Relaxed structures from a DFT study of Ti2O (P-3m1)

They can include metastable forms and reference structures, such as a clean host or a free molecule. Learned potentials proposed many of the starting structures, and made any amorphous part.

A crystal (1 O and 2 Ti atoms), relaxed in rev-vdW-DF2:
3
Lattice="2.9612 0 0 -1.4806 2.5645 0 0 0 4.7803" pbc="T T T"
O 0 0 0
Ti 1.481 0.855 1.273
Ti 0 1.71 3.507
